Relaxed structures from a DFT study of these cases:
- GeCl4 adsorbed on Si(100)-(2×1), with one H on each dimer atom
- the reaction Si-H* + GeCl4 → Si-Cl* + GeHCl3 on Si(100)-(2×1), with one H on each dimer atom
- the reaction GeCl4 → GeCl3* + Cl* (opening one of the surface's Si-Si bonds) on Si(100)-(2×1), with one H on each dimer atom
- the reaction Si-H* + GeCl4 → Si-GeCl3* + HCl on Si(100)-(2×1), with one H on each dimer atom
- the reaction GeCl4 → GeCl3* + Cl* on Si(100)-(2×1), with one H on each dimer atom

They can include metastable forms and reference structures, such as a clean host or a free molecule. Learned potentials proposed many of the starting structures, and made any amorphous part.

A slab (Cl4GeH24Si56), relaxed in r2SCAN+rVV10 with the first 32 atoms held:
85
Lattice="10.8715 0 0 0 10.8715 0 0 0 27.5" pbc="T T F"
H 0.806 0.806 6.006
H 6.239 0.804 6
H 1.912 1.912 6.006
H 7.35 1.914 6
H 3.524 3.524 6.006
H 8.957 3.522 6
H 4.63 4.63 6.006
H 10.068 4.632 6
H 0.804 6.239 6
H 6.242 6.242 6.006
H 7.348 7.348 6.006
H 1.914 7.35 6
H 3.522 8.957 6
H 8.959 8.959 6.006
H 4.632 10.068 6
H 10.066 10.066 6.006
Si 0 0 6.928
Si 5.436 0 6.928
Si 2.718 2.718 6.928
Si 8.154 2.718 6.928
Si 0 5.436 6.928
Si 5.436 5.436 6.928
Si 2.718 8.154 6.928
Si 8.154 8.154 6.928
Si 4.077 1.359 8.287
Si 9.513 1.359 8.287
Si 1.359 4.077 8.287
Si 6.795 4.077 8.287
Si 4.077 6.795 8.287
Si 9.513 6.795 8.287
Si 1.359 9.513 8.287
Si 6.795 9.513 8.287
Si 8.132 0.022 9.644
Si 5.458 2.696 9.644
Si 10.849 2.742 9.643
Si 8.178 5.414 9.643
Si 2.694 5.46 9.645
Si 0.025 8.13 9.645
Si 5.412 8.176 9.643
Si 2.74 10.848 9.643
Si 1.359 1.359 10.916
Si 4.075 4.079 10.919
Si 6.795 6.795 10.916
Si 9.514 9.511 10.919
Si 6.795 1.359 11.08
Si 9.519 4.084 11.082
Si 1.359 6.795 11.089
Si 4.07 9.506 11.083
Si 0.003 -0.001 12.233
Si 2.715 2.719 12.233
Si 5.435 5.439 12.233
Si 8.155 8.151 12.233
Si 8.159 2.724 12.472
Si 0.004 5.439 12.496
Si 2.715 8.15 12.497
Si 5.431 10.866 12.472
Si 9.589 1.291 13.712
Si 4 1.427 13.712
Si 1.439 3.999 13.737
Si 6.727 4.154 13.712
Si 4.155 6.715 13.737
Si 9.435 6.875 13.737
Si 6.863 9.436 13.712
Si 1.279 9.59 13.737
Si 2.213 0.512 14.944
Si 0.505 2.207 14.944
Si 4.952 3.202 14.924
Si 3.256 4.898 14.938
Si 7.642 5.94 14.944
Si 5.948 7.649 14.945
Si 10.334 8.692 14.938
Si 8.638 10.388 14.924
H 2.599 0.153 16.341
H 0.119 2.565 16.341
H 5.328 2.827 16.32
H 8.001 5.554 16.341
H 5.589 8.035 16.341
H 8.262 10.764 16.32
H 2.932 5.221 16.354
H 10.657 8.369 16.355
Cl 0.117 5.555 17.334
Cl 2.6 8.036 17.331
Ge 1.369 6.786 18.522
Cl 2.604 5.552 19.715
Cl 0.156 8.002 19.755

A slab (Cl4GeH24Si56), relaxed in r2SCAN+rVV10 with the first 32 atoms held:
85
Lattice="10.8715 0 0 0 10.8715 0 0 0 27.5" pbc="T T F"
H 0.806 0.806 6.006
H 6.239 0.804 6
H 1.912 1.912 6.006
H 7.35 1.914 6
H 3.524 3.524 6.006
H 8.957 3.522 6
H 4.63 4.63 6.006
H 10.068 4.632 6
H 0.804 6.239 6
H 6.242 6.242 6.006
H 7.348 7.348 6.006
H 1.914 7.35 6
H 3.522 8.957 6
H 8.959 8.959 6.006
H 4.632 10.068 6
H 10.066 10.066 6.006
Si 0 0 6.928
Si 5.436 0 6.928
Si 2.718 2.718 6.928
Si 8.154 2.718 6.928
Si 0 5.436 6.928
Si 5.436 5.436 6.928
Si 2.718 8.154 6.928
Si 8.154 8.154 6.928
Si 4.077 1.359 8.287
Si 9.513 1.359 8.287
Si 1.359 4.077 8.287
Si 6.795 4.077 8.287
Si 4.077 6.795 8.287
Si 9.513 6.795 8.287
Si 1.359 9.513 8.287
Si 6.795 9.513 8.287
Si 8.13 0.023 9.643
Si 5.458 2.694 9.643
Si 10.85 2.74 9.644
Si 8.176 5.414 9.644
Si 2.695 5.46 9.643
Si 0.024 8.132 9.643
Si 5.412 8.178 9.645
Si 2.742 10.848 9.645
Si 1.361 1.358 10.92
Si 4.077 4.077 10.916
Si 6.794 6.796 10.919
Si 9.513 9.513 10.916
Si 6.789 1.354 11.083
Si 9.513 4.077 11.082
Si 1.364 6.8 11.083
Si 4.077 9.513 11.089
Si 2.721 2.717 12.234
Si 5.433 5.436 12.233
Si 8.154 8.157 12.233
Si 0.001 10.869 12.234
Si 8.149 2.714 12.475
Si 0.005 5.44 12.475
Si 2.72 8.157 12.494
Si 5.433 10.87 12.494
Si 9.582 1.282 13.715
Si 3.997 1.436 13.736
Si 1.436 4.008 13.716
Si 6.718 4.146 13.716
Si 4.154 6.716 13.734
Si 9.443 6.872 13.716
Si 6.873 9.436 13.734
Si 1.282 9.593 13.737
Si 2.186 0.533 14.942
Si 0.488 2.23 14.928
Si 4.931 3.228 14.946
Si 3.223 4.925 14.947
Si 7.665 5.925 14.929
Si 5.967 7.623 14.933
Si 10.362 8.659 14.946
Si 8.665 10.367 14.946
H 0.11 2.608 16.323
H 5.316 2.864 16.342
H 2.839 5.287 16.343
H 8.038 5.551 16.326
H 5.633 7.957 16.343
H 10.725 8.274 16.342
H 8.302 10.751 16.342
H 2.519 0.201 16.354
Cl 2.826 8.284 17.432
Cl 5.304 10.755 17.45
Ge 4.233 9.342 18.612
Cl 5.595 7.969 19.471
Cl 3.197 10.369 20.144

A slab (Cl4GeH24Si56), relaxed in r2SCAN+rVV10 with the first 32 atoms held:
85
Lattice="10.8715 0 0 0 10.8715 0 0 0 27.5" pbc="T T F"
H 0.806 0.806 6.006
H 6.239 0.804 6
H 1.912 1.912 6.006
H 7.35 1.914 6
H 3.524 3.524 6.006
H 8.957 3.522 6
H 4.63 4.63 6.006
H 10.068 4.632 6
H 0.804 6.239 6
H 6.242 6.242 6.006
H 7.348 7.348 6.006
H 1.914 7.35 6
H 3.522 8.957 6
H 8.959 8.959 6.006
H 4.632 10.068 6
H 10.066 10.066 6.006
Si 0 0 6.928
Si 5.436 0 6.928
Si 2.718 2.718 6.928
Si 8.154 2.718 6.928
Si 0 5.436 6.928
Si 5.436 5.436 6.928
Si 2.718 8.154 6.928
Si 8.154 8.154 6.928
Si 4.077 1.359 8.287
Si 9.513 1.359 8.287
Si 1.359 4.077 8.287
Si 6.795 4.077 8.287
Si 4.077 6.795 8.287
Si 9.513 6.795 8.287
Si 1.359 9.513 8.287
Si 6.795 9.513 8.287
Si 8.141 0.02 9.649
Si 5.444 2.699 9.648
Si 10.845 2.744 9.648
Si 2.703 5.431 9.633
Si 8.182 5.409 9.645
Si 0.009 8.16 9.639
Si 5.418 8.177 9.641
Si 2.743 10.85 9.647
Si 1.359 1.364 10.923
Si 6.803 6.796 10.913
Si 4.05 4.047 10.96
Si 1.352 6.787 11.003
Si 9.531 9.548 10.967
Si 6.792 1.359 11.062
Si 9.51 4.071 11.097
Si 4.088 9.518 11.08
Si 5.443 5.423 12.216
Si 8.157 8.162 12.238
Si 0.044 0.045 12.306
Si 2.676 2.681 12.311
Si 0.005 5.487 12.437
Si 2.719 8.095 12.396
Si 5.453 0.016 12.483
Si 8.134 2.696 12.486
Si 1.437 4.102 13.716
Si 6.7 4.143 13.722
Si 4.167 6.724 13.678
Si 9.429 6.867 13.724
Si 6.886 9.449 13.731
Si 1.303 9.479 13.662
Si 9.565 1.286 13.792
Si 4.016 1.422 13.778
Si 7.621 5.944 14.928
Si 5.937 7.654 14.919
Si 10.66 3.016 14.978
Si 4.916 3.248 14.986
H 9.568 4.041 15.023
Si 3.24 4.986 14.953
Si 10.386 8.627 14.955
Si 8.679 10.333 14.994
Si 2.811 10.661 14.986
H 3.837 9.726 15.525
H 2.859 5.449 16.313
H 7.957 5.582 16.33
H 5.545 8.005 16.315
H 10.791 8.243 16.335
H 5.314 2.896 16.379
H 8.293 10.686 16.389
Cl 1.703 0.366 16.645
Ge 0.217 3.259 17.335
Cl 10.46 5.287 17.76
Cl 2.206 3.242 18.162
Cl 9.893 1.962 18.564

A slab (Cl4GeH24Si56), relaxed in r2SCAN+rVV10 with the first 32 atoms held:
85
Lattice="10.8715 0 0 0 10.8715 0 0 0 27.5" pbc="T T F"
H 0.806 0.806 6.006
H 6.239 0.804 6
H 1.912 1.912 6.006
H 7.35 1.914 6
H 3.524 3.524 6.006
H 8.957 3.522 6
H 4.63 4.63 6.006
H 10.068 4.632 6
H 0.804 6.239 6
H 6.242 6.242 6.006
H 7.348 7.348 6.006
H 1.914 7.35 6
H 3.522 8.957 6
H 8.959 8.959 6.006
H 4.632 10.068 6
H 10.066 10.066 6.006
Si 0 0 6.928
Si 5.436 0 6.928
Si 2.718 2.718 6.928
Si 8.154 2.718 6.928
Si 0 5.436 6.928
Si 5.436 5.436 6.928
Si 2.718 8.154 6.928
Si 8.154 8.154 6.928
Si 4.077 1.359 8.287
Si 9.513 1.359 8.287
Si 1.359 4.077 8.287
Si 6.795 4.077 8.287
Si 4.077 6.795 8.287
Si 9.513 6.795 8.287
Si 1.359 9.513 8.287
Si 6.795 9.513 8.287
Si 8.132 0.022 9.644
Si 5.458 2.696 9.644
Si 10.849 2.742 9.643
Si 8.178 5.414 9.643
Si 2.694 5.46 9.645
Si 0.024 8.13 9.645
Si 5.412 8.176 9.643
Si 2.741 10.848 9.643
Si 1.359 1.36 10.916
Si 4.075 4.079 10.919
Si 6.795 6.795 10.916
Si 9.514 9.511 10.919
Si 6.795 1.359 11.081
Si 9.519 4.083 11.082
Si 1.359 6.795 11.089
Si 4.071 9.507 11.083
Si 0.003 0 12.232
Si 2.715 2.719 12.233
Si 5.434 5.439 12.233
Si 8.155 8.151 12.232
Si 8.159 2.723 12.473
Si 0.004 5.439 12.495
Si 2.715 8.151 12.495
Si 5.431 10.867 12.473
Si 9.589 1.291 13.713
Si 4 1.428 13.713
Si 1.439 4 13.737
Si 6.726 4.154 13.713
Si 4.154 6.715 13.737
Si 9.435 6.874 13.735
Si 6.863 9.436 13.713
Si 1.28 9.591 13.735
Si 2.213 0.512 14.945
Si 0.505 2.207 14.944
Si 4.951 3.203 14.925
Si 3.254 4.9 14.941
Si 7.642 5.941 14.945
Si 5.947 7.649 14.944
Si 10.337 8.689 14.934
Si 8.64 10.386 14.925
H 2.598 0.151 16.341
H 0.119 2.568 16.341
H 5.328 2.827 16.32
H 8.002 5.556 16.341
H 5.586 8.035 16.34
H 10.665 8.362 16.348
H 8.266 10.76 16.321
H 2.928 5.226 16.355
Cl 0.125 5.549 17.372
Cl 2.604 8.026 17.378
Ge 1.257 6.893 18.558
Cl 10.808 8.212 19.554
Cl 2.363 5.78 19.976

A slab (Cl4GeH24Si56), relaxed in r2SCAN+rVV10 with the first 32 atoms held:
85
Lattice="10.8715 0 0 0 10.8715 0 0 0 27.5" pbc="T T F"
H 0.806 0.806 6.006
H 6.239 0.804 6
H 1.912 1.912 6.006
H 7.35 1.914 6
H 3.524 3.524 6.006
H 8.957 3.522 6
H 4.63 4.63 6.006
H 10.068 4.632 6
H 0.804 6.239 6
H 6.242 6.242 6.006
H 7.348 7.348 6.006
H 1.914 7.35 6
H 3.522 8.957 6
H 8.959 8.959 6.006
H 4.632 10.068 6
H 10.066 10.066 6.006
Si 0 0 6.928
Si 5.436 0 6.928
Si 2.718 2.718 6.928
Si 8.154 2.718 6.928
Si 0 5.436 6.928
Si 5.436 5.436 6.928
Si 2.718 8.154 6.928
Si 8.154 8.154 6.928
Si 4.077 1.359 8.287
Si 9.513 1.359 8.287
Si 1.359 4.077 8.287
Si 6.795 4.077 8.287
Si 4.077 6.795 8.287
Si 9.513 6.795 8.287
Si 1.359 9.513 8.287
Si 6.795 9.513 8.287
Si 8.131 0.024 9.644
Si 5.459 2.697 9.644
Si 10.848 2.741 9.644
Si 8.175 5.413 9.643
Si 2.695 5.46 9.644
Si 0.026 8.131 9.643
Si 5.412 8.177 9.644
Si 2.741 10.846 9.642
Si 1.358 1.355 10.914
Si 4.078 4.08 10.919
Si 6.792 6.794 10.919
Si 9.517 9.513 10.915
Si 6.795 1.361 11.083
Si 9.51 4.077 11.083
Si 1.361 6.797 11.086
Si 4.075 9.511 11.085
Si 0.001 -0.001 12.236
Si 2.719 2.713 12.224
Si 5.432 5.441 12.243
Si 8.158 8.152 12.225
Si 5.435 0.001 12.48
Si 8.152 2.72 12.486
Si 10.87 5.437 12.48
Si 2.718 8.155 12.494
Si 9.588 1.284 13.725
Si 4 1.435 13.722
Si 1.434 3.996 13.707
Si 6.717 4.155 13.731
Si 4.153 6.725 13.744
Si 9.436 6.872 13.722
Si 6.876 9.437 13.709
Si 1.281 9.589 13.735
Si 2.21 0.514 14.945
Si 0.507 2.217 14.94
Si 4.926 3.223 14.945
Si 3.217 4.918 14.931
Si 7.649 5.946 14.945
Si 5.956 7.658 14.942
Si 10.356 8.662 14.946
Si 8.656 10.366 14.939
H 2.59 0.152 16.342
H 0.133 2.602 16.334
H 5.297 2.842 16.341
H 2.791 5.26 16.316
H 8.03 5.572 16.341
H 5.617 8.075 16.331
H 10.715 8.282 16.343
H 8.27 10.741 16.332
Cl 2.788 8.166 17.523
Cl 5.134 5.72 18.332
Ge 3.371 6.717 18.955
Cl 1.811 5.312 19.215
Cl 3.753 7.691 20.793

A slab (Cl4GeH24Si56), relaxed in r2SCAN+rVV10 with the first 32 atoms held:
85
Lattice="10.8715 0 0 0 10.8715 0 0 0 27.5" pbc="T T F"
H 0.806 0.806 6.006
H 6.239 0.804 6
H 1.912 1.912 6.006
H 7.35 1.914 6
H 3.524 3.524 6.006
H 8.957 3.522 6
H 4.63 4.63 6.006
H 10.068 4.632 6
H 0.804 6.239 6
H 6.242 6.242 6.006
H 7.348 7.348 6.006
H 1.914 7.35 6
H 3.522 8.957 6
H 8.959 8.959 6.006
H 4.632 10.068 6
H 10.066 10.066 6.006
Si 0 0 6.928
Si 5.436 0 6.928
Si 2.718 2.718 6.928
Si 8.154 2.718 6.928
Si 0 5.436 6.928
Si 5.436 5.436 6.928
Si 2.718 8.154 6.928
Si 8.154 8.154 6.928
Si 4.077 1.359 8.287
Si 9.513 1.359 8.287
Si 1.359 4.077 8.287
Si 6.795 4.077 8.287
Si 4.077 6.795 8.287
Si 9.513 6.795 8.287
Si 1.359 9.513 8.287
Si 6.795 9.513 8.287
Si 8.13 0.023 9.643
Si 5.458 2.694 9.643
Si 10.85 2.74 9.644
Si 8.176 5.414 9.644
Si 2.696 5.46 9.643
Si 0.024 8.131 9.643
Si 5.412 8.178 9.645
Si 2.742 10.847 9.645
Si 1.361 1.358 10.919
Si 4.077 4.077 10.916
Si 6.793 6.796 10.919
Si 9.513 9.513 10.916
Si 6.788 1.353 11.083
Si 9.513 4.077 11.081
Si 1.366 6.801 11.083
Si 4.077 9.513 11.089
Si 2.721 2.717 12.233
Si 5.433 5.437 12.233
Si 8.153 8.157 12.233
Si 0.002 10.868 12.233
Si 8.149 2.713 12.472
Si 0.005 5.441 12.473
Si 2.721 8.157 12.496
Si 5.433 10.869 12.496
Si 9.581 1.283 13.713
Si 3.997 1.436 13.737
Si 1.436 4.009 13.714
Si 6.718 4.145 13.713
Si 4.156 6.717 13.736
Si 9.445 6.872 13.713
Si 6.872 9.434 13.737
Si 1.282 9.593 13.737
Si 2.182 0.536 14.939
Si 0.485 2.233 14.926
Si 4.932 3.229 14.945
Si 3.223 4.924 14.945
Si 7.669 5.921 14.926
Si 5.972 7.618 14.937
Si 10.36 8.659 14.945
Si 8.665 10.367 14.945
H 0.109 2.61 16.321
H 5.318 2.869 16.341
H 2.838 5.284 16.342
H 8.044 5.545 16.322
H 10.719 8.273 16.342
H 8.305 10.753 16.34
H 2.507 0.211 16.355
H 5.646 7.944 16.351
Cl 2.831 8.275 17.345
Cl 5.312 10.755 17.357
Ge 4.112 9.468 18.54
Cl 5.375 8.199 19.667
Cl 2.927 10.646 19.836

A slab (Cl4GeH24Si56), relaxed in r2SCAN+rVV10 with the first 32 atoms held:
85
Lattice="10.8715 0 0 0 10.8715 0 0 0 27.5" pbc="T T F"
H 0.806 0.806 6.005
H 6.239 0.804 6
H 1.912 1.912 6.005
H 7.35 1.914 6
H 3.524 3.524 6.005
H 8.957 3.522 6
H 4.63 4.63 6.005
H 10.068 4.632 6
H 0.804 6.239 6
H 6.242 6.242 6.005
H 7.348 7.348 6.005
H 1.914 7.35 6
H 3.522 8.957 6
H 8.959 8.959 6.005
H 4.632 10.068 6
H 10.066 10.066 6.005
Si 0 0 6.928
Si 5.436 0 6.928
Si 2.718 2.718 6.928
Si 8.154 2.718 6.928
Si 0 5.436 6.928
Si 5.436 5.436 6.928
Si 2.718 8.154 6.928
Si 8.154 8.154 6.928
Si 4.077 1.359 8.287
Si 9.513 1.359 8.287
Si 1.359 4.077 8.287
Si 6.795 4.077 8.287
Si 4.077 6.795 8.287
Si 9.513 6.795 8.287
Si 1.359 9.513 8.287
Si 6.795 9.513 8.287
Si 2.731 0.001 9.642
Si 8.136 0.018 9.642
Si 5.461 2.693 9.648
Si 10.867 2.735 9.639
Si 8.154 5.422 9.642
Si 2.691 5.463 9.647
Si 0.027 8.127 9.649
Si 5.418 8.158 9.638
Si 4.074 4.08 10.919
Si 9.516 9.509 10.922
Si 1.38 1.39 10.962
Si 9.515 4.079 11.03
Si 6.764 6.772 10.96
Si 4.073 9.512 11.027
Si 6.801 1.352 11.081
Si 1.362 6.793 11.101
Si 0.012 0.002 12.237
Si 8.148 8.143 12.233
Si 2.757 2.762 12.303
Si 5.394 5.396 12.302
Si 8.197 2.722 12.439
Si 5.431 10.826 12.437
Si 10.835 5.417 12.46
Si 2.736 8.195 12.459
Si 9.595 1.284 13.716
Si 4.02 1.367 13.703
Si 6.784 4.132 13.71
Si 4.162 6.79 13.746
Si 9.428 6.865 13.724
Si 6.867 9.427 13.717
Si 1.287 9.593 13.733
Si 1.368 3.994 13.754
H 1.374 6.779 14.805
Si 2.44 5.725 14.927
Si 10.346 8.672 14.928
Si 8.651 10.371 14.923
Si 2.221 0.498 14.967
Si 0.499 2.184 14.98
Si 5.557 2.589 14.972
Si 7.66 5.931 14.967
Si 5.97 7.65 14.985
H 6.514 1.633 15.598
H 10.679 8.323 16.333
H 8.279 10.742 16.319
H 2.613 0.138 16.357
H 0.113 2.556 16.371
H 8.037 5.544 16.356
H 5.6 8.033 16.376
Cl 4.602 3.528 16.556
Ge 2.225 6.076 17.284
Cl 2.524 8.215 17.489
Cl 0.139 5.669 17.703
Cl 3.287 5.26 18.953

A slab (Cl3GeH23Si56), relaxed in r2SCAN+rVV10 with the first 32 atoms held:
83
Lattice="10.8715 0 0 0 10.8715 0 0 0 27.5" pbc="T T F"
H 0.806 0.806 6.006
H 6.239 0.804 6
H 1.912 1.912 6.006
H 7.35 1.914 6
H 3.524 3.524 6.006
H 8.957 3.522 6
H 4.63 4.63 6.006
H 10.068 4.632 6
H 0.804 6.239 6
H 6.242 6.242 6.006
H 7.348 7.348 6.006
H 1.914 7.35 6
H 3.522 8.957 6
H 8.959 8.959 6.006
H 4.632 10.068 6
H 10.066 10.066 6.006
Si 0 0 6.928
Si 5.436 0 6.928
Si 2.718 2.718 6.928
Si 8.154 2.718 6.928
Si 0 5.436 6.928
Si 5.436 5.436 6.928
Si 2.718 8.154 6.928
Si 8.154 8.154 6.928
Si 4.077 1.359 8.287
Si 9.513 1.359 8.287
Si 1.359 4.077 8.287
Si 6.795 4.077 8.287
Si 4.077 6.795 8.287
Si 9.513 6.795 8.287
Si 1.359 9.513 8.287
Si 6.795 9.513 8.287
Si 8.132 0.022 9.645
Si 5.46 2.696 9.645
Si 10.848 2.744 9.643
Si 8.175 5.415 9.643
Si 2.694 5.459 9.645
Si 0.024 8.13 9.644
Si 5.414 8.176 9.645
Si 2.742 10.846 9.639
Si 1.357 1.353 10.908
Si 4.076 4.078 10.92
Si 6.797 6.798 10.923
Si 9.513 9.509 10.918
Si 6.797 1.361 11.084
Si 9.512 4.084 11.084
Si 1.357 6.792 11.087
Si 4.076 9.513 11.083
Si 0 0 12.227
Si 2.72 2.704 12.223
Si 5.434 5.439 12.239
Si 8.163 8.148 12.242
Si 8.157 2.724 12.482
Si 10.864 5.444 12.494
Si 2.708 8.16 12.484
Si 5.438 10.869 12.481
Si 9.593 1.287 13.716
Si 3.999 1.425 13.723
Si 1.414 3.973 13.704
Si 6.727 4.163 13.727
Si 4.162 6.75 13.729
Si 6.874 9.438 13.718
Si 1.277 9.594 13.725
Si 9.443 6.88 13.757
Si 4.952 3.204 14.94
Si 3.245 4.897 14.851
Si 8.653 10.382 14.936
Si 2.217 0.496 14.951
Si 0.511 2.189 14.955
Si 7.647 5.947 14.963
Si 5.955 7.66 14.96
Si 10.359 8.689 14.96
H 2.599 0.113 16.341
H 0.129 2.553 16.346
H 5.295 2.864 16.349
H 5.583 8.055 16.347
H 8.269 10.769 16.325
H 8.001 5.559 16.358
H 10.738 8.374 16.363
Ge 2.402 5.354 17.035
Cl 0.239 5.532 16.991
Cl 3.086 7.179 17.952
Cl 2.793 3.756 18.424

A slab (Cl3GeH23Si56), relaxed in r2SCAN+rVV10 with the first 32 atoms held:
83
Lattice="10.8715 0 0 0 10.8715 0 0 0 27.5" pbc="T T F"
H 0.806 0.806 6.006
H 6.239 0.804 6
H 1.912 1.912 6.006
H 7.35 1.914 6
H 3.524 3.524 6.006
H 8.957 3.522 6
H 4.63 4.63 6.006
H 10.068 4.632 6
H 0.804 6.239 6
H 6.242 6.242 6.006
H 7.348 7.348 6.006
H 1.914 7.35 6
H 3.522 8.957 6
H 8.959 8.959 6.006
H 4.632 10.068 6
H 10.066 10.066 6.006
Si 0 0 6.928
Si 5.436 0 6.928
Si 2.718 2.718 6.928
Si 8.154 2.718 6.928
Si 0 5.436 6.928
Si 5.436 5.436 6.928
Si 2.718 8.154 6.928
Si 8.154 8.154 6.928
Si 4.077 1.359 8.287
Si 9.513 1.359 8.287
Si 1.359 4.077 8.287
Si 6.795 4.077 8.287
Si 4.077 6.795 8.287
Si 9.513 6.795 8.287
Si 1.359 9.513 8.287
Si 6.795 9.513 8.287
Si 8.132 0.022 9.645
Si 5.459 2.695 9.644
Si 10.848 2.742 9.645
Si 8.177 5.413 9.641
Si 2.695 5.459 9.644
Si 0.025 8.13 9.643
Si 5.411 8.178 9.645
Si 2.741 10.849 9.641
Si 1.357 1.355 10.916
Si 4.077 4.077 10.918
Si 6.8 6.797 10.915
Si 9.515 9.51 10.918
Si 6.795 1.359 11.084
Si 9.51 4.081 11.084
Si 1.36 6.794 11.085
Si 4.073 9.516 11.084
Si 2.719 2.713 12.23
Si 5.442 5.435 12.229
Si 8.16 8.15 12.234
Si 0.004 10.865 12.235
Si 5.434 0.001 12.484
Si 8.154 2.719 12.484
Si 10.863 5.445 12.486
Si 2.709 8.162 12.487
Si 9.59 1.282 13.715
Si 3.995 1.431 13.729
Si 1.407 3.982 13.711
Si 6.723 4.159 13.729
Si 4.173 6.747 13.711
Si 9.44 6.878 13.741
Si 6.872 9.436 13.715
Si 1.276 9.586 13.742
Si 3.24 4.915 14.848
Si 8.649 10.377 14.935
Si 2.213 0.5 14.954
Si 0.505 2.192 14.952
Si 4.942 3.213 14.951
Si 7.655 5.941 14.953
Si 5.963 7.649 14.952
Si 10.347 8.678 14.962
H 2.596 0.138 16.349
H 0.12 2.549 16.345
H 8.018 5.558 16.348
H 5.606 8.033 16.344
H 8.262 10.763 16.324
H 5.28 2.874 16.362
H 10.69 8.333 16.366
Ge 2.461 5.703 16.967
Cl 0.324 5.426 17.194
Cl 2.724 7.844 17.172
Cl 3.371 4.819 18.701
